Relaxed structures from a DFT study of these cases:
- the reaction MoO2Cl2 → MoO2Cl* + Cl* at a full inhibitor layer of butanethiol (bound by BuSH + OH* → C4H9S* + H2O; 3.3 per nm²), less one molecule per cell, on amorphous HfO2 with 6.7 OH per nm²
- the reaction [C4H9S]* + MoO2Cl2 → Cl* + [C4H9S]MoO2Cl at a full inhibitor layer of butanethiol (bound by BuSH + OH* → C4H9S* + H2O; 3.3 per nm²), less one molecule per cell, on amorphous HfO2 with 6.7 OH per nm²
- MoO2Cl2 adsorbed on a full inhibitor layer of butanethiol (bound by BuSH + OH* → C4H9S* + H2O; 3.3 per nm²), less one molecule per cell, on amorphous HfO2 with 6.7 OH per nm²
- the reaction O-H* + MoO2Cl2 → O-MoO2Cl* + HCl at a full inhibitor layer of butanethiol (bound by BuSH + OH* → C4H9S* + H2O; 3.3 per nm²), less one molecule per cell, on amorphous HfO2 with 6.7 OH per nm²
- the reaction MoO2Cl2 → MoO2Cl* + Cl* at a full inhibitor layer of butanethiol (bound by BuSH + OH* → C4H9S* + H2O; 3.3 per nm²) on amorphous HfO2 with 6.7 OH per nm²
- the reaction [C4H9S]* + MoO2Cl2 → Cl* + [C4H9S]MoO2Cl at a full inhibitor layer of butanethiol (bound by BuSH + OH* → C4H9S* + H2O; 3.3 per nm²) on amorphous HfO2 with 6.7 OH per nm²
- MoO2Cl2 adsorbed on a full inhibitor layer of butanethiol (bound by BuSH + OH* → C4H9S* + H2O; 3.3 per nm²) on amorphous HfO2 with 6.7 OH per nm²
- the reaction O-H* + MoO2Cl2 → O-MoO2Cl* + HCl at a full inhibitor layer of butanethiol (bound by BuSH + OH* → C4H9S* + H2O; 3.3 per nm²) on amorphous HfO2 with 6.7 OH per nm²

They can include metastable forms and reference structures, such as a clean host or a free molecule. Learned potentials proposed many of the starting structures, and made any amorphous part.

A slab (C12Cl2H38Hf28MoO62S3), relaxed in r2SCAN+rVV10 with the first 49 atoms held:
146
Lattice="11.0452 0 0 -0.3012 10.8186 0 0 0 30" pbc="T T F"
H 3.936 6.808 6
O 4.147 7.473 6.655
H 0.503 1.544 7.021
H 2.618 3.776 7.005
O 1.034 0.885 7.479
O 1.971 3.436 7.627
H 6.892 8.544 7.691
O 1.544 9.102 7.87
O 9.528 8.735 8.066
Hf 3.057 7.979 8.209
H 4.377 10.627 8.22
O 2.018 6.307 8.3
O 4.565 9.685 8.312
O 6.901 8.257 8.61
Hf -0.088 9.996 8.559
O 10.165 4.413 8.75
Hf 2.333 1.742 8.914
O 4.261 1.958 8.916
Hf 1.026 4.792 8.981
H 6.879 6.044 8.958
O 9.872 0.572 9.287
O 6.962 5.309 9.578
O 7.571 2.533 9.751
Hf 8.725 8.243 9.782
O 1.72 0.124 9.932
Hf 5.617 9.168 10.042
O 1.548 3.061 10.13
Hf 8.717 4.309 10.109
O 3.958 7.954 10.117
Hf 5.618 2.347 10.356
O 9.403 6.454 10.389
O 10.53 9.066 10.431
O 5.564 0.263 10.567
Hf 8.797 1.012 10.78
O 7.66 9.826 10.836
O 0.983 5.385 10.872
O 5.046 4.194 10.951
O 6.887 7.56 10.973
O 9.74 2.813 11.216
Hf 6.206 5.764 11.69
O 1.466 8.172 11.661
Hf 0.733 10.249 11.7
Hf -0.152 6.857 11.828
Hf 0.517 3.438 11.92
O 7.726 4.499 11.956
O 4.279 2.079 12.061
O 6.846 1.814 12.203
Hf 3.387 7.977 12.179
O 5.192 9.052 12.168
O 9.987 0.19 12.257
O 1.019 1.503 12.36
O 4.188 6.141 12.356
O 10.28 5.042 12.598
O 2.814 10.198 12.581
Hf 5.151 0.3 12.679
Hf 7.383 8.713 12.748
Hf 4.011 3.947 12.78
O 9.41 8.126 12.768
O 2.045 4.076 13.144
O 5.8 4.333 13.545
O 6.832 6.878 13.473
O 6.667 10.452 13.538
Hf 7.482 3.146 13.582
O 0.458 9.933 13.726
O 0.361 6.881 13.912
Hf 10.806 1.08 13.999
O -0.059 3.166 14.212
O 2.96 8.119 14.249
O 8.858 1.735 14.272
O 4.442 0.148 14.639
Hf 10.21 5.159 14.583
O 3.847 2.875 14.689
H 5.722 4.955 14.725
Hf 10.139 8.618 14.725
O 8.268 4.71 14.818
Hf 2.251 10.09 14.759
O 7.976 8.785 14.85
O 6.49 1.902 14.976
O 1.582 1.261 15.105
Hf 1.87 3.389 15.095
Hf 7.946 0.164 15.179
O 3.165 5.287 15.17
Hf 7.425 6.718 15.396
Hf 1.842 6.858 15.391
O 9.644 10.549 15.387
O 9.467 6.855 15.6
O 5.779 5.47 15.655
O 0.734 5.04 15.84
O 0.92 8.644 15.852
Hf 4.797 1.682 15.968
Hf 4.25 5.115 16.845
Cl 5.914 8.075 16.837
O 2.807 3.444 17.039
O 2.876 6.75 17.246
O 5.276 3.321 17.269
S 3.135 10.598 17.265
S 6.965 0.764 17.428
H 6.22 3.439 17.447
H 9.199 3.856 17.362
H 1.328 0.894 17.548
H 3.101 7.543 17.749
H 2.411 3.231 17.89
S 7.664 5.523 18.018
H 0.694 9.287 18.1
C 1.987 0.355 18.233
H 0.418 3.274 18.34
C 8.978 4.299 18.34
H 10.646 5.649 18.304
H 5.634 9.856 18.685
O 4.825 5.697 18.829
H 10.383 0.185 18.873
C 0.945 10.013 18.878
C 6.461 10.525 18.902
H 2.357 1.049 18.995
H 8.55 3.512 18.963
C 10.218 4.897 18.975
H 7.361 9.925 19.035
H 1.887 5.176 19.2
C 0.208 3.817 19.271
H 4.075 5.923 19.399
H 9.622 8.596 19.385
H 1.607 9.509 19.592
C 10.716 10.463 19.587
H 5.653 1.266 19.874
C 1.484 4.402 19.862
H 9.939 5.404 19.904
H 10.828 3.078 19.958
H 2.257 3.646 20.035
C 6.47 0.574 20.117
Mo 6.502 5.969 20.127
C 9.945 9.286 20.171
H 7.344 1.193 20.346
H 0.223 0.356 20.381
O 7.037 7.539 20.419
H 4.487 9.096 20.365
H 9.053 9.609 20.709
H 1.287 4.874 20.826
O 7.545 4.889 20.9
H 10.566 8.72 20.87
H 3.645 10.536 20.943
C 4.449 9.83 21.173
C 5.778 10.558 21.338
Cl 4.689 5.858 21.639
H 6.567 9.831 21.552
H 4.178 9.293 22.083
H 6.022 0.405 22.204

A slab (C8ClH29Hf28O60S2), relaxed in r2SCAN+rVV10 with the first 49 atoms held:
128
Lattice="11.0452 0 0 -0.3012 10.8186 0 0 0 30" pbc="T T F"
H 3.936 6.808 6
O 4.147 7.473 6.655
H 0.503 1.544 7.021
H 2.618 3.776 7.005
O 1.034 0.885 7.479
O 1.971 3.436 7.627
H 6.892 8.544 7.691
O 1.544 9.102 7.87
O 9.528 8.735 8.066
Hf 3.057 7.979 8.209
H 4.377 10.627 8.22
O 2.018 6.307 8.3
O 4.565 9.685 8.312
O 6.901 8.257 8.61
Hf -0.088 9.996 8.559
O 10.165 4.413 8.75
Hf 2.333 1.742 8.914
O 4.261 1.958 8.916
Hf 1.026 4.792 8.981
H 6.879 6.044 8.958
O 9.872 0.572 9.287
O 6.962 5.309 9.578
O 7.571 2.533 9.751
Hf 8.725 8.243 9.782
O 1.72 0.124 9.932
Hf 5.617 9.168 10.042
O 1.548 3.061 10.13
Hf 8.717 4.309 10.109
O 3.958 7.954 10.117
Hf 5.618 2.347 10.356
O 9.403 6.454 10.389
O 10.53 9.066 10.431
O 5.564 0.263 10.567
Hf 8.797 1.012 10.78
O 7.66 9.826 10.836
O 0.983 5.385 10.872
O 5.046 4.194 10.951
O 6.887 7.56 10.973
O 9.74 2.813 11.216
Hf 6.206 5.764 11.69
O 1.466 8.172 11.661
Hf 0.733 10.249 11.7
Hf -0.152 6.857 11.828
Hf 0.517 3.438 11.92
O 7.726 4.499 11.956
O 4.279 2.079 12.061
O 6.846 1.814 12.203
Hf 3.387 7.977 12.179
O 5.192 9.052 12.168
O 9.969 0.189 12.259
O 1.006 1.501 12.359
O 4.185 6.155 12.365
O 10.282 5.033 12.613
O 2.803 10.186 12.592
Hf 5.135 0.319 12.685
Hf 7.381 8.717 12.732
Hf 4.023 3.96 12.799
O 9.398 8.125 12.794
O 2.041 4.134 13.185
O 6.849 6.862 13.399
O 6.666 10.446 13.534
Hf 7.379 3.185 13.6
O 5.774 4.396 13.607
O 0.426 9.899 13.711
O 0.384 6.853 13.911
Hf 10.777 1.074 13.992
O 8.84 1.796 14.279
O -0.027 3.143 14.261
O 3.031 8.062 14.262
O 3.795 2.778 14.533
O 4.419 0.159 14.645
Hf 10.272 5.127 14.598
Hf 10.128 8.608 14.74
Hf 2.227 10.092 14.742
O 8.27 4.747 14.814
O 7.888 8.696 14.917
O 6.457 1.909 15.015
Hf 7.879 0.256 15.15
O 1.575 1.167 15.059
Hf 1.932 3.319 15.142
H 4.873 7.401 15.075
Hf 7.486 6.655 15.269
O 9.572 10.532 15.347
O 3.288 5.213 15.421
Hf 1.876 6.835 15.417
O 9.505 6.835 15.61
O 0.82 5.03 15.85
O 5.451 7.032 15.766
O 0.907 8.603 15.825
Hf 4.645 1.72 15.994
O 5.393 3.613 16.81
O 2.89 2.711 16.936
H 6.351 3.602 16.922
Hf 4.495 5.512 16.911
O 3.021 7.123 17.156
S 3.091 10.447 17.232
S 6.771 0.524 17.412
H 1.2 0.558 17.424
H 3.146 8.045 17.447
H 3.024 3.306 17.701
Cl 7.054 5.943 17.729
H 5.64 9.134 17.842
C 1.877 0.107 18.151
H 0.808 8.925 18.155
H 7.32 9.317 18.375
C 6.333 9.787 18.373
H 9.972 10.514 18.544
O 3.601 4.846 18.559
H 2.168 0.886 18.857
C 0.911 9.756 18.856
H 2.954 5.369 19.037
H 4.971 7.422 19.176
H 9.697 8.156 19.336
C 10.574 10.141 19.381
H 1.539 9.409 19.685
H 4.897 10.584 19.742
C 5.866 10.075 19.79
H 3.717 8.331 20.022
C 9.86 8.971 20.046
H 10.966 0.155 20.088
C 4.685 7.838 20.145
H 6.567 10.774 20.257
H 8.887 9.27 20.442
C 5.741 8.814 20.646
H 6.71 8.306 20.696
H 4.561 6.996 20.828
H 10.447 8.572 20.877
H 5.499 9.117 21.669

A molecule (C4ClH9MoO2S), relaxed in r2SCAN+rVV10:
18
C4ClH9MoO2S
C 1.186 -1.971 1.495
C 0.388 -0.986 0.652
C 0.763 0.459 0.951
C -0.025 1.484 0.154
S 0.406 1.436 -1.641
H 0.908 -3 1.268
H 2.257 -1.867 1.311
H 1.016 -1.807 2.561
H -0.684 -1.123 0.825
H 0.553 -1.189 -0.41
H 0.584 0.672 2.012
H 1.834 0.611 0.782
H 0.204 2.505 0.463
H -1.1 1.334 0.276
Mo -1.631 0.863 -2.52
O -2.278 -0.386 -1.587
O -1.339 0.323 -4.087
Cl -3.041 2.641 -2.504
